Relaxed structures: CdTe/Zn0.25Cd0.4375Mg0.3125Te on CdTe(001)

Each layer is strained to the substrate's lattice, and an alloy is one quasirandom cell.

Bulk Zn0.25Cd0.4375Mg0.3125Te, strained in its (001) plane (7 Cd, 5 Mg, 16 Te and 4 Zn atoms), relaxed in r2SCAN+rVV10:
32
Lattice="9.232 0 0 0 9.232 0 0 0 12.4179" pbc="T T T"
Mg 0.06 4.62 0.749
Mg 4.557 4.618 0.747
Cd 0.075 9.224 0.746
Mg 4.559 9.231 0.748
Te 6.922 4.623 2.219
Te 6.9 0.007 2.273
Te 2.309 4.686 2.395
Te 2.352 9.144 2.451
Mg 2.309 2.318 3.9
Cd 6.879 2.338 3.895
Zn 2.333 6.892 3.895
Cd 6.896 6.91 3.897
Te 0.014 2.313 5.436
Te 0.11 6.922 5.361
Te 4.563 2.424 5.526
Te 4.502 6.822 5.459
Cd 0.051 4.643 7.031
Zn 4.55 4.642 7.018
Cd 0.072 9.211 7.014
Cd 4.554 9.221 6.998
Te 6.811 4.597 8.444
Te 6.926 0.005 8.528
Te 2.407 4.623 8.63
Te 2.317 0.002 8.724
Zn 2.34 2.335 10.086
Mg 6.918 2.314 10.066
Zn 2.337 6.904 10.082
Cd 6.903 6.892 10.081
Te 0.1 2.341 11.542
Te 0.11 6.888 11.547
Te 4.54 2.309 11.59
Te 4.511 6.924 11.607

A superlattice of the two layers (34 Cd, 9 Mg, 48 Te and 5 Zn atoms), relaxed in r2SCAN:
96
Lattice="9.232 0 0 0 9.232 0 0 0 38.2108" pbc="T T T"
Cd 0.016 4.637 0.829
Cd 4.605 4.638 0.834
Cd 0.015 9.208 0.829
Cd 4.604 9.21 0.831
Te 6.926 4.633 2.442
Te 6.925 9.214 2.441
Te 2.309 4.622 2.479
Te 2.308 9.229 2.478
Cd 2.308 2.309 4.097
Cd 6.925 2.307 4.061
Cd 2.306 6.927 4.11
Cd 6.924 6.924 4.096
Te 4.626 2.308 5.713
Te 9.222 2.308 5.713
Te 4.619 6.925 5.728
Te 9.227 6.926 5.731
Cd 4.618 0.005 7.352
Cd 9.229 0.006 7.354
Cd 4.619 4.613 7.351
Cd 9.23 4.612 7.352
Te 2.308 0.002 8.982
Te 6.923 0.001 8.986
Te 2.308 4.616 8.98
Te 6.924 4.617 8.984
Cd 2.309 2.31 10.613
Cd 6.924 2.31 10.613
Cd 2.309 6.924 10.615
Cd 6.924 6.924 10.615
Te -0.001 2.31 12.243
Te 4.617 2.309 12.244
Te 4.618 6.925 12.25
Te 9.231 6.924 12.25
Cd 4.621 0.005 13.879
Cd 9.227 0.005 13.877
Cd 4.622 4.613 13.879
Cd 9.228 4.613 13.88
Te 2.307 0.006 15.499
Te 6.925 0.013 15.518
Te 2.31 4.611 15.501
Te 6.924 4.604 15.52
Cd 2.309 2.306 17.136
Cd 2.311 6.927 17.119
Cd 6.923 6.927 17.13
Cd 6.922 2.305 17.176
Te 0.02 2.324 18.8
Te 4.596 2.302 18.804
Te 0.006 6.907 18.752
Te 4.612 6.928 18.757
Mg 4.586 4.636 20.327
Mg 4.591 9.209 20.34
Mg 0.028 4.637 20.354
Cd 0.04 9.21 20.399
Te 6.914 4.619 21.841
Te 2.316 4.701 21.946
Te 6.876 9.229 21.92
Te 2.369 9.139 22.026
Mg 2.322 2.332 23.447
Cd 6.875 2.338 23.507
Zn 2.332 6.891 23.484
Cd 6.886 6.895 23.515
Te 0.037 2.31 25.003
Te 0.113 6.919 24.954
Te 4.545 2.425 25.11
Te 4.488 6.819 25.06
Cd 0.049 4.63 26.609
Zn 4.538 4.636 26.604
Cd 0.069 9.216 26.597
Cd 4.55 9.225 26.586
Te 6.804 4.595 28.021
Te 6.922 0.025 28.12
Te 2.403 4.617 28.21
Te 2.313 0.002 28.31
Zn 2.337 2.336 29.663
Mg 6.9 2.336 29.659
Zn 2.337 6.898 29.653
Cd 6.895 6.894 29.652
Te 0.093 2.363 31.106
Te 0.11 6.872 31.108
Te 4.528 2.315 31.182
Te 4.504 6.917 31.187
Mg 0.075 4.625 32.743
Cd 0.083 9.226 32.685
Mg 4.548 9.226 32.731
Mg 4.548 4.622 32.752
Te 6.915 0 34.198
Te 6.931 4.617 34.193
Te 2.308 4.685 34.409
Te 2.329 9.15 34.415
Cd 6.922 2.309 35.834
Cd 6.929 6.923 35.838
Mg 2.301 2.304 35.886
Zn 2.309 6.912 35.884
Te 0.01 2.307 37.444
Te 4.6 2.306 37.441
Te 0.095 6.922 37.371
Te 4.527 6.925 37.369
